Relaxed structures from a DFT study of these cases:
- an O vacancy with added H near the interface of amorphous HfO2 on amorphous In3GaZn2O8
- an O vacancy near the interface of amorphous HfO2 on amorphous In3GaZn2O8

They can include metastable forms and reference structures, such as a clean host or a free molecule. Learned potentials proposed many of the starting structures, and made any amorphous part.

A periodic cell (Ga10Hf40In30O160Zn20), relaxed in r2SCAN:
260
Lattice="11 0 0 0 11 0 0 0 26.6804" pbc="T T T"
O 4.377 5.697 0.32
In 1.742 9.216 0.267
O 5.1 10.942 0.473
Ga 0.827 4.05 0.715
O 3.495 8.223 0.714
O 10.476 5.334 0.844
In 9.614 1.799 0.914
Zn 5.077 1.81 1.067
O 0.439 7.707 1.103
O 6.993 5.249 1.402
Zn 6.906 7.34 1.415
O 7.405 9.635 1.478
O 8.859 7.302 1.557
In 9.625 9.344 1.769
O 0.578 2.577 1.87
O 1.947 5.028 1.93
O 0.712 10.147 1.886
In 1.856 0.913 2.027
In 4.868 9.479 1.963
In 3.664 6.472 2.091
In 8.882 5.205 2.287
Zn 7.232 0.343 2.393
O 9.253 0.358 2.414
O 3.578 2.105 2.408
Ga 0.753 6.413 2.413
O 6.422 2.223 2.458
Zn 5.914 4.082 2.47
O 9.146 3.147 2.703
O 5.392 7.572 2.737
O 3.135 10.37 2.941
Zn 3.02 3.758 3.242
O 2.129 7.279 3.336
O 4.58 4.997 3.474
O 10.511 5.819 3.621
O 5.755 10.641 3.582
In 1.561 9.202 3.732
Zn 4.242 0.836 3.846
Zn 7.746 2.449 3.892
In 10.986 3.342 3.947
O 10.286 9.033 3.873
O 0.747 1.216 4.197
O 7.881 5.569 4.193
In 9.958 0.102 4.431
In 5.75 6.575 4.648
In 9.225 7.317 4.585
O 1.844 3.911 4.736
O 7.992 0.659 4.81
O 7.286 8.053 4.864
In 6.638 9.886 5.354
O 3.558 1.278 5.549
O 6.956 3.08 5.576
O 9.728 3.571 5.608
Ga 8.031 4.605 5.813
O 3.85 6.964 5.766
O 1.904 9.383 5.826
In 2.6 5.278 6.092
In 1.57 0.986 6.179
O 6.314 5.489 6.331
O 10.602 0.034 6.453
O 10.019 7.708 6.465
O 4.837 9.675 6.598
Ga 3.372 8.504 6.652
In 7.639 1.427 6.766
Zn 5.393 3.591 6.807
Zn 0.203 9.156 6.815
Ga 4.324 0.427 7.006
O 7.588 10.355 7.174
O 0.97 5.51 7.356
O 5.649 1.568 7.485
In 10.638 3.884 7.548
O 3.69 4.213 7.484
O 8.8 5.123 7.521
O 0.792 2.151 7.846
Ga 9.269 6.887 7.877
O 2.782 0.306 7.985
O 8.918 2.245 8.131
Zn 6.328 6.063 8.136
In 10.239 0.595 8.526
O 7.659 7.452 8.529
O 2.879 8.14 8.457
O 6.182 3.992 8.635
O 0.312 9.708 8.707
Zn 1.491 6.642 8.806
In 7.116 9.415 8.965
Zn 2.164 2.059 9.214
O 10.512 7.019 9.319
In 8.085 3.84 9.397
Zn 5.761 1.836 9.456
In 4.155 4.491 9.552
In 2.271 9.941 9.575
O 10.149 4.281 9.766
O 5.382 6.199 9.824
O 8.962 10.063 9.8
O 3.989 2.434 9.876
O 6.299 0.049 10.028
Ga 10.311 8.785 10.138
O 2.641 6.038 10.284
O 10.139 1.264 10.522
In 4.077 7.63 10.535
O 1.943 0.667 10.678
O 7.222 2.475 10.706
Ga 9.798 5.968 10.83
O 6.152 8.626 10.774
O 1.692 3.294 10.918
O 8.074 5.272 11.005
O 0.928 8.872 11.104
O 3.737 9.581 11.072
In 8.2 0.64 11.152
In 6.926 6.857 11.45
O 9.168 7.75 11.363
In 10.678 3.079 11.463
Ga 5.438 10.304 11.592
Zn 0.421 0.249 11.767
In 3.293 1.921 11.866
In 2.025 5.021 12.046
O 3.989 4.116 12.073
O 10.809 5.258 12.23
O 5.274 1.163 12.339
Zn 6.364 3 12.329
O 4.925 6.883 12.519
O 7.382 10.369 12.658
O 0.274 1.783 12.94
O 8.817 1.769 12.947
In 0.956 8.572 13.143
O 10.431 10.16 13.075
In 8.843 8.841 13.168
Ga 4.707 5.244 13.318
O 2.039 6.669 13.497
O 7.551 2.073 13.597
O 5.028 9.946 13.581
O 2.671 1.061 13.662
O 6.235 4.343 13.716
O 7.371 7.464 13.685
Zn 5.569 8.146 13.898
O 1.369 4.071 13.988
O 10.375 7.532 14.043
Hf 6.368 0.471 14.229
Hf 0.102 5.665 14.334
Zn 9.834 0.697 14.404
Zn 3.339 10.45 14.405
Hf 1.247 2.145 14.665
O 2.124 8.872 14.865
O 5.127 1.948 15.111
O 4.109 5.325 15.08
O 9.377 5.232 15.234
O 8.162 0.123 15.302
Zn 7.922 6.565 15.309
O 10.352 2.474 15.392
Hf 3.002 7.023 15.45
O 0.549 0.175 15.494
Hf 5.738 3.867 15.714
O 4.795 8.025 15.661
O 1.246 6.076 16.011
O 5.896 10.799 16.214
O 2.5 2.438 16.268
O 7.412 2.689 16.34
O 6.749 5.439 16.407
O 3.127 10.736 16.385
Hf 9.212 3.63 16.486
Hf 1.31 9.886 16.678
Hf 4.351 1.234 16.888
O 7.676 7.905 16.883
Hf 7.788 0.765 17.197
Hf 5.82 8.911 17.17
O 4.709 3.405 17.376
O 2.612 7.771 17.426
O 10.814 8.232 17.363
O 0.128 4.082 17.55
O 9.525 10.651 17.651
Hf 2.002 3.313 17.948
Hf 0.887 6.594 17.945
O 8.702 4.743 18.117
O 9.251 2.072 18.154
O 5.97 1.238 18.334
Hf 7.073 5.994 18.341
Hf 9.04 8.755 18.286
O 5.38 7.388 18.443
O 4.549 9.869 18.529
O 7.254 9.971 18.461
O 1.283 10.692 18.536
O 3.361 1.885 18.71
O 2.24 5.137 18.821
O 0.865 2.138 19.139
Hf 10.463 0.55 19.245
Hf 10.074 3.686 19.413
O 6.031 4.791 19.384
Hf 3.692 8.144 19.431
Hf 5.26 2.981 19.456
O 10.721 5.869 19.541
O 8.357 7.185 19.455
O 1.528 7.67 19.752
O 10.042 9.424 19.956
Hf 5.929 10.717 20.01
Hf 2.495 0.67 20.121
O 6.847 2.399 20.501
O 4.527 1.013 20.733
O 9.798 1.951 20.672
O 8.695 4.508 20.655
O 3.653 6.572 20.716
O 2.721 9.696 20.736
Hf 1.553 5.715 20.756
O 5.108 9.039 20.919
O 0.606 0.168 21.028
O 4.289 3.674 21.142
O 0.47 3.973 21.054
Hf 9.309 6.332 21.14
Hf 0.701 9.065 21.21
O 7.395 10.627 21.319
O 2.282 1.914 21.731
O 0.132 6.946 21.898
Hf 7.533 3.455 21.972
Hf 0.276 2.107 22.105
O 8.039 7.587 22.07
Hf 4.445 5.463 22.251
O 6.447 5.168 22.377
O 2.29 5.594 22.604
Hf 3.923 9.107 22.605
Hf 8.22 9.501 22.643
Hf 4.16 2.127 22.652
O 1.979 8.54 22.817
O 10.238 9.358 22.777
O 8.892 5.331 23.035
O 4.192 0.007 23.104
O 6.214 2.33 23.209
O 8.958 2.574 23.231
O 4.834 7.341 23.279
O 4.068 4.016 23.634
O 0.595 0.643 23.715
O 0.468 3.228 23.803
Hf 7.281 6.563 23.8
Hf 1.373 6.861 23.868
O 7.288 8.627 24.242
O 8.64 10.897 24.2
O 3.221 1.806 24.544
Hf 9.75 4.179 24.527
Hf 7.545 1.661 24.639
Hf 10.507 10.214 24.696
O 3.77 9.162 24.844
O 6.144 0.157 24.878
O 10.95 5.876 24.89
O 5.778 5.753 24.98
O 2.817 6.283 25.078
O 0.593 8.471 25.235
Hf 4.134 0.089 25.252
Hf 1.19 1.847 25.268
O 8.041 3.486 25.421
O 8.432 6.224 25.452
Hf 3.867 4.273 25.604
Hf 4.518 7.345 25.592
Hf 7.271 9.879 26.084
O 10.858 0.514 26.192
O 10.598 3.068 26.156
O 9.282 9.117 26.199
O 5.291 3.085 26.327
O 2.167 3.478 26.26
Zn 6.751 4.613 26.291
Hf 10.04 7.075 26.346
O 2.399 0.275 26.488
O 6.077 8.237 26.536
O 7.948 0.929 26.571
